Relaxed point defects in Ga7BN8 (Cm)

Each is one defect in a periodic cell, named by the atoms that it adds and removes. Nearby atoms may have rearranged, and its site needn't be the most stable one. Unless it was free, the lattice is the bulk crystal's, which may come from another functional.

Pt in place of one Ga atom (B4Ga27N32Pt, charge +1), loosely relaxed in r2SCAN:
64
Lattice="-5.0464 6.2154 5.3808 5.0464 6.2154 -5.3808 -5.0805 6.2154 -5.3913" pbc="T T T"
N -1.912 10.731 -7.998
Ga 0.059 10.871 -8.011
N -1.91 14.159 -7.953
N 0.722 9.314 -7.16
B -2.503 9.361 -7.24
Ga -2.457 12.423 -7.146
N -1.983 9.397 -5.749
Ga -5.051 6.229 -5.395
Ga -4.883 9.339 -5.415
Ga -0.03 9.363 -5.438
Ga -5.089 12.422 -5.38
N -1.773 12.437 -5.381
Ga -4.905 15.547 -5.371
Ga -2.488 10.929 -4.473
N -4.404 13.955 -4.457
Ga -2.478 13.953 -4.457
N -4.305 7.783 -4.428
N 0.548 7.808 -4.432
Ga 2.552 7.8 -4.436
N 0.653 10.835 -4.438
N -4.408 10.901 -4.444
N -4.404 17.138 -4.447
Pt -2.259 7.868 -4.333
Ga 0.074 4.669 -2.631
Ga -4.96 7.751 -2.596
Ga -4.985 10.864 -2.626
Ga 0.079 10.872 -2.618
N -1.892 11.035 -2.562
N -1.895 13.798 -2.562
Ga -4.984 13.985 -2.643
N -6.957 14.17 -2.589
N -1.894 4.814 -2.521
Ga 0.101 7.752 -2.55
N -6.958 10.712 -2.526
N -1.894 7.46 -2.364
N 0.935 3.112 -1.816
N -4.122 6.185 -1.752
N 0.954 9.326 -1.763
N -4.106 12.428 -1.795
B -2.47 12.442 -1.781
Ga -7.532 12.471 -1.79
Ga -2.436 3.082 -1.745
B -2.485 6.149 -1.671
N 0.737 6.192 -1.734
B -7.539 9.343 -1.749
N -4.347 9.317 -1.747
Ga -2.466 9.332 -1.719
N -7.019 9.339 -0.168
N -1.952 12.459 -0.172
N -1.959 6.166 -0.111
N -1.747 3.073 0.037
Ga -4.895 6.212 0.02
Ga -5.072 9.321 0.003
N -1.75 9.316 0.017
N -6.817 12.421 -0.015
Ga -4.866 12.413 -0.024
N -4.387 7.798 0.931
Ga -2.457 7.79 0.922
N -4.389 10.852 0.928
Ga -2.451 10.854 0.907
Ga -2.455 4.6 0.965
Ga -7.531 10.918 0.974
Ga -4.975 7.767 2.743
N -4.332 6.22 3.622

Pt in place of one Ga atom (B4Ga27N32Pt, charge +3), loosely relaxed in r2SCAN:
64
Lattice="-5.0464 6.2154 5.3808 5.0464 6.2154 -5.3808 -5.0805 6.2154 -5.3913" pbc="T T T"
Ga 0.097 10.889 -7.998
N -1.887 10.7 -7.911
N -1.886 14.168 -7.908
B -2.496 9.329 -7.143
N 0.708 9.309 -7.131
Ga -2.458 12.433 -7.129
N -1.994 9.323 -5.563
N -1.595 6.218 -5.356
Ga 5.024 6.218 -5.362
Ga -4.888 9.323 -5.384
Ga -0.078 9.399 -5.425
N -1.775 12.434 -5.371
Ga -4.888 15.544 -5.384
N -4.393 7.723 -4.46
N -4.398 10.915 -4.452
Ga -2.471 10.922 -4.457
Ga -2.471 13.945 -4.456
N -4.399 13.952 -4.452
N -4.394 17.144 -4.459
Ga -2.435 7.747 -4.443
N 0.673 7.874 -4.413
Ga 2.66 7.892 -4.375
N 0.66 10.846 -4.436
Ga -5.056 10.796 -2.687
Ga -5.058 14.069 -2.687
Ga -4.948 7.762 -2.618
N -6.984 10.705 -2.559
Ga 0.102 10.888 -2.611
N -1.876 11.069 -2.558
N -1.877 13.799 -2.557
N -6.986 14.162 -2.56
Ga 0.03 4.662 -2.538
N -1.908 4.83 -2.543
N -1.907 7.609 -2.546
Ga 0.029 7.776 -2.54
N -4.081 12.433 -1.903
B -2.426 12.433 -1.878
N 0.95 3.123 -1.788
N -4.107 6.217 -1.765
N 0.728 6.219 -1.768
B -7.542 9.32 -1.762
N -4.337 9.34 -1.751
N 0.952 9.314 -1.788
Ga -2.448 3.088 -1.744
B -2.486 6.216 -1.746
Ga -2.447 9.349 -1.746
Ga -7.48 12.434 -1.749
N -1.95 6.218 -0.183
N -7.039 9.328 -0.179
N -2.171 12.434 -0.145
N -1.735 3.128 0.012
Ga -4.906 6.217 0.001
Ga -0.006 6.219 -0.002
Ga -5.123 9.253 -0.045
N -1.734 9.31 0.01
Pt -4.554 12.432 -0.027
Ga -2.456 4.649 0.913
N -4.387 7.805 0.945
Ga -2.457 7.789 0.91
Ga -7.481 10.906 0.938
N -4.374 10.778 0.969
Ga -2.387 10.759 1.004
Ga -4.946 7.765 2.77
N -4.315 6.219 3.681

Pt in place of one Ga atom (B4Ga27N32Pt, charge -1, atomic moments summing to 1.6 μB), loosely relaxed in r2SCAN:
64
Lattice="-5.0464 6.2154 5.3808 5.0464 6.2154 -5.3808 -5.0805 6.2154 -5.3913" pbc="T T T"
N -1.911 10.748 -8.028
Ga 0.062 10.867 -8.014
N -1.907 14.16 -7.923
N 0.71 9.308 -7.152
B -2.492 9.376 -7.239
Ga -2.457 12.426 -7.141
N -1.956 9.481 -5.8
Ga -5.06 6.217 -5.392
N -1.751 6.235 -5.367
Ga 0.164 6.216 -5.385
Ga -4.893 9.314 -5.396
Ga -0.043 9.304 -5.401
N -1.783 12.439 -5.367
Ga -4.916 15.536 -5.382
Ga -2.48 10.885 -4.464
N -4.408 13.948 -4.459
Ga -2.477 13.958 -4.456
N -4.397 17.116 -4.452
N -4.472 7.742 -4.44
N 0.694 7.783 -4.437
Ga 2.62 7.788 -4.439
N 0.642 10.823 -4.436
N -4.411 10.896 -4.444
Pt -2.267 8.072 -4.264
Ga 0.074 4.661 -2.632
Ga 0.075 7.736 -2.607
Ga -4.965 7.75 -2.615
Ga -4.987 10.86 -2.624
Ga 0.072 10.873 -2.615
N -1.895 13.804 -2.558
Ga -4.989 13.98 -2.64
N -6.959 14.166 -2.602
N -1.893 4.798 -2.526
N -6.965 10.706 -2.524
N -1.895 11.077 -2.542
N -1.863 7.451 -2.301
N 0.936 3.111 -1.811
N -4.121 6.182 -1.752
Ga -2.452 9.293 -1.786
N 0.944 9.315 -1.77
N -4.112 12.426 -1.793
B -2.463 12.431 -1.781
Ga -2.45 3.086 -1.745
B -2.465 6.162 -1.678
N 0.739 6.187 -1.737
B -7.543 9.332 -1.748
N -4.346 9.314 -1.746
Ga -7.515 12.477 -1.733
N -7.025 9.339 -0.165
N -1.941 12.437 -0.194
N -1.959 6.155 -0.097
N -1.758 3.096 0.023
Ga -4.907 6.197 0.015
Ga -0.008 6.196 0.004
Ga -5.078 9.319 -0.006
N -1.761 9.321 0
N -4.392 7.79 0.928
Ga -2.457 7.79 0.909
N -4.389 10.843 0.926
Ga -2.455 10.859 0.879
Ga -2.468 4.593 0.974
Ga -7.518 10.962 0.957
Ga -4.969 7.765 2.75
N -4.322 6.216 3.62

Pt in place of one Ga atom (B4Ga27N32Pt, charge -3), loosely relaxed in r2SCAN:
64
Lattice="-5.0464 6.2154 5.3808 5.0464 6.2154 -5.3808 -5.0805 6.2154 -5.3913" pbc="T T T"
N -1.929 10.754 -8.071
Ga 0.044 10.851 -8.019
N -1.912 14.16 -7.881
B -2.499 9.373 -7.242
N 0.688 9.302 -7.133
Ga -2.469 12.416 -7.131
N -1.938 9.541 -5.867
N -1.728 6.227 -5.394
Ga 0.157 6.225 -5.388
Ga -4.869 9.29 -5.381
Ga -4.934 15.523 -5.41
Ga -0.078 9.251 -5.332
N -1.807 12.41 -5.346
N 0.822 7.742 -4.456
N -4.426 10.905 -4.453
N -4.421 13.942 -4.47
Ga -2.486 13.944 -4.458
N -4.397 17.091 -4.461
N -4.649 7.701 -4.447
Ga 2.732 7.784 -4.441
Ga -2.479 10.804 -4.413
N 0.642 10.821 -4.437
Pt -2.17 8.282 -4.179
Ga 0.041 7.756 -2.686
Ga 0.063 4.661 -2.642
Ga -4.952 7.756 -2.628
Ga -4.999 10.868 -2.63
Ga 0.043 10.873 -2.625
N -1.896 13.843 -2.562
Ga -5.007 13.985 -2.643
N -6.975 14.156 -2.646
N -1.906 4.795 -2.55
N -6.976 10.69 -2.542
N -1.9 11.178 -2.507
N -1.849 7.438 -2.267
Ga -2.447 9.315 -1.902
N 0.928 3.107 -1.824
N -4.135 6.17 -1.763
N 0.725 6.195 -1.762
B -7.551 9.307 -1.752
N 0.937 9.314 -1.785
N -4.123 12.44 -1.804
B -2.456 12.451 -1.766
Ga -2.472 3.102 -1.748
B -2.468 6.17 -1.715
N -4.352 9.326 -1.747
Ga -7.503 12.473 -1.72
N -7.041 9.324 -0.163
N -1.943 12.422 -0.221
N -1.974 6.139 -0.113
N -1.778 9.324 -0.055
N -1.754 3.126 -0.006
Ga -4.935 6.171 0.002
Ga -0.023 6.191 -0.021
Ga -5.095 9.316 -0.019
Ga 0.012 12.408 -0.017
Ga -2.464 10.854 0.837
N -4.403 7.776 0.905
Ga -2.462 7.788 0.86
N -4.393 10.829 0.917
Ga -7.511 10.995 0.917
Ga -2.476 4.586 0.967
Ga -4.969 7.764 2.737
N -4.314 6.215 3.605

Pt in place of one Ga atom (B4Ga27N32Pt, charge -2, atomic moments summing to 0.8 μB), loosely relaxed in r2SCAN:
64
Lattice="-5.0464 6.2154 5.3808 5.0464 6.2154 -5.3808 -5.0805 6.2154 -5.3913" pbc="T T T"
N -1.901 10.739 -8.042
Ga 0.071 10.866 -8.017
N -1.9 14.144 -7.907
B -2.471 9.366 -7.232
N 0.722 9.311 -7.148
Ga -2.442 12.402 -7.119
N -1.928 9.498 -5.825
Ga -5.024 6.236 -5.382
Ga 0.149 6.215 -5.382
Ga -4.872 9.32 -5.381
Ga -0.044 9.297 -5.392
Ga -5.083 12.416 -5.387
Ga -4.916 15.541 -5.389
N -1.784 12.404 -5.337
Ga -2.467 13.942 -4.455
N -4.4 13.953 -4.459
N -4.379 17.117 -4.453
N -4.448 7.759 -4.426
N 0.717 7.779 -4.433
Ga 2.643 7.796 -4.425
Ga -2.469 10.811 -4.406
N 0.656 10.82 -4.43
N -4.41 10.913 -4.435
Pt -2.246 8.204 -4.193
Ga 0.086 4.66 -2.633
Ga 0.069 7.737 -2.611
Ga -4.95 7.765 -2.613
Ga -4.982 10.872 -2.612
Ga 0.068 10.878 -2.609
N -1.876 13.83 -2.555
Ga -4.984 13.983 -2.637
N -6.953 14.158 -2.627
N -1.881 4.794 -2.534
N -6.961 10.685 -2.535
N -1.88 11.155 -2.498
N -1.842 7.442 -2.278
Ga -2.445 9.31 -1.876
N 0.949 3.11 -1.807
N -4.116 6.183 -1.753
N 0.955 9.314 -1.77
N -4.095 12.445 -1.784
B -2.437 12.46 -1.765
Ga -2.437 3.097 -1.746
B -2.448 6.17 -1.693
N 0.752 6.186 -1.737
B -7.532 9.323 -1.742
N -4.344 9.327 -1.732
Ga -7.489 12.468 -1.718
N -7.02 9.316 -0.161
N -1.914 12.46 -0.176
N -1.954 6.143 -0.104
N -1.743 3.101 0.019
Ga -4.91 6.186 0.019
Ga -5.073 9.327 0.002
N -1.76 9.33 -0.043
N -6.771 12.416 -0.014
N -4.381 7.786 0.922
Ga -2.441 7.796 0.879
N -4.362 10.845 0.933
Ga -2.432 10.86 0.861
Ga -7.492 10.978 0.93
Ga -2.456 4.589 0.977
Ga -4.948 7.766 2.749
N -4.301 6.22 3.622

Pt in place of one Ga atom (B4Ga27N32Pt, atomic moments summing to 0.8 μB), loosely relaxed in r2SCAN:
64
Lattice="-5.0464 6.2154 5.3808 5.0464 6.2154 -5.3808 -5.0805 6.2154 -5.3913" pbc="T T T"
N -1.895 10.738 -8.008
Ga 0.077 10.875 -8.015
N -1.902 14.154 -7.946
N 0.732 9.314 -7.161
B -2.484 9.368 -7.236
Ga -2.445 12.421 -7.14
N -1.967 9.438 -5.772
Ga -5.021 6.25 -5.383
Ga -4.885 9.347 -5.405
Ga -0.026 9.355 -5.436
Ga -5.077 12.425 -5.377
N -1.766 12.434 -5.372
Ga -4.895 15.551 -5.373
Ga -2.473 10.904 -4.464
N -4.391 13.959 -4.455
Ga -2.463 13.955 -4.459
N -4.336 7.807 -4.416
N 0.58 7.811 -4.428
Ga 2.566 7.803 -4.432
N 0.659 10.835 -4.435
N -4.398 10.909 -4.44
N -4.383 17.141 -4.449
Pt -2.277 7.985 -4.296
Ga 0.086 4.666 -2.634
Ga 0.091 7.741 -2.557
Ga -4.954 7.763 -2.595
Ga -4.975 10.866 -2.621
Ga 0.088 10.877 -2.61
N -1.879 13.799 -2.562
Ga -4.975 13.982 -2.64
N -6.945 14.165 -2.596
N -1.881 4.8 -2.524
N -6.95 10.699 -2.533
N -1.881 11.058 -2.544
N -1.881 7.455 -2.33
N 0.946 3.114 -1.81
N -4.113 6.188 -1.751
Ga -2.451 9.303 -1.751
N 0.961 9.32 -1.765
N -4.089 12.431 -1.791
B -2.447 12.434 -1.786
Ga -7.501 12.464 -1.76
Ga -2.426 3.081 -1.748
B -2.461 6.157 -1.675
N 0.749 6.189 -1.731
B -7.527 9.337 -1.749
N -4.336 9.322 -1.739
N -7.008 9.33 -0.169
N -1.926 12.467 -0.166
N -1.946 6.164 -0.103
N -1.748 3.081 0.033
Ga -4.89 6.212 0.021
Ga -5.061 9.326 0.006
N -1.738 9.324 0.01
N -6.775 12.392 -0.022
Ga -4.868 12.415 -0.016
N -4.375 7.798 0.933
Ga -2.443 7.796 0.918
N -4.362 10.851 0.932
Ga -2.43 10.862 0.895
Ga -2.449 4.6 0.969
Ga -7.502 10.937 0.958
Ga -4.956 7.768 2.748
N -4.309 6.222 3.626

Pt in place of one Ga atom (B4Ga27N32Pt, charge +2, atomic moments summing to 0.8 μB), loosely relaxed in r2SCAN:
64
Lattice="-5.0464 6.2154 5.3808 5.0464 6.2154 -5.3808 -5.0805 6.2154 -5.3913" pbc="T T T"
N -1.914 10.705 -7.96
Ga 0.057 10.865 -8.007
N -1.908 14.153 -7.957
B -2.522 9.335 -7.233
N 0.719 9.315 -7.153
Ga -2.462 12.421 -7.141
N -1.969 9.394 -5.673
Ga -4.893 9.355 -5.416
Ga 0.007 9.367 -5.42
N -1.77 12.436 -5.38
Ga -4.907 15.541 -5.373
N -4.404 13.957 -4.453
Ga -2.48 13.952 -4.453
N -4.307 7.77 -4.444
Pt -2.295 7.799 -4.393
N 0.559 7.804 -4.435
Ga 2.558 7.802 -4.437
N 0.667 10.849 -4.436
N -4.41 10.906 -4.445
Ga -2.496 10.963 -4.437
N -4.411 17.132 -4.444
Ga 0.072 4.67 -2.628
Ga -4.969 7.759 -2.588
Ga 0.129 7.763 -2.56
Ga -4.986 10.871 -2.627
Ga 0.082 10.875 -2.619
N -1.888 11.045 -2.551
N -1.897 13.799 -2.557
Ga -4.983 13.987 -2.64
N -6.96 14.165 -2.569
N -1.899 4.822 -2.533
N -6.956 10.715 -2.532
N -1.885 7.527 -2.412
N 0.939 3.107 -1.807
N -4.121 6.192 -1.766
B -7.54 9.344 -1.752
N -4.348 9.322 -1.751
N 0.959 9.333 -1.764
N -4.105 12.43 -1.796
B -2.473 12.449 -1.779
Ga -7.541 12.453 -1.81
Ga -2.439 3.081 -1.746
B -2.504 6.145 -1.705
N 0.732 6.197 -1.739
Ga -2.473 9.362 -1.71
N -1.957 6.191 -0.151
N -7.014 9.336 -0.176
N -1.956 12.457 -0.157
N -1.744 3.078 0.034
Ga -4.892 6.218 0.018
Ga -0.006 6.216 0.006
Ga -5.067 9.318 0.003
N -1.751 9.317 0.023
N -6.812 12.398 -0.013
Ga -4.837 12.406 -0.02
Ga -2.446 4.611 0.947
N -4.385 7.799 0.936
Ga -2.459 7.793 0.921
N -4.386 10.845 0.936
Ga -2.45 10.847 0.924
Ga -7.545 10.876 0.972
Ga -4.979 7.764 2.744
N -4.333 6.22 3.626
Ga -5.037 6.206 5.369
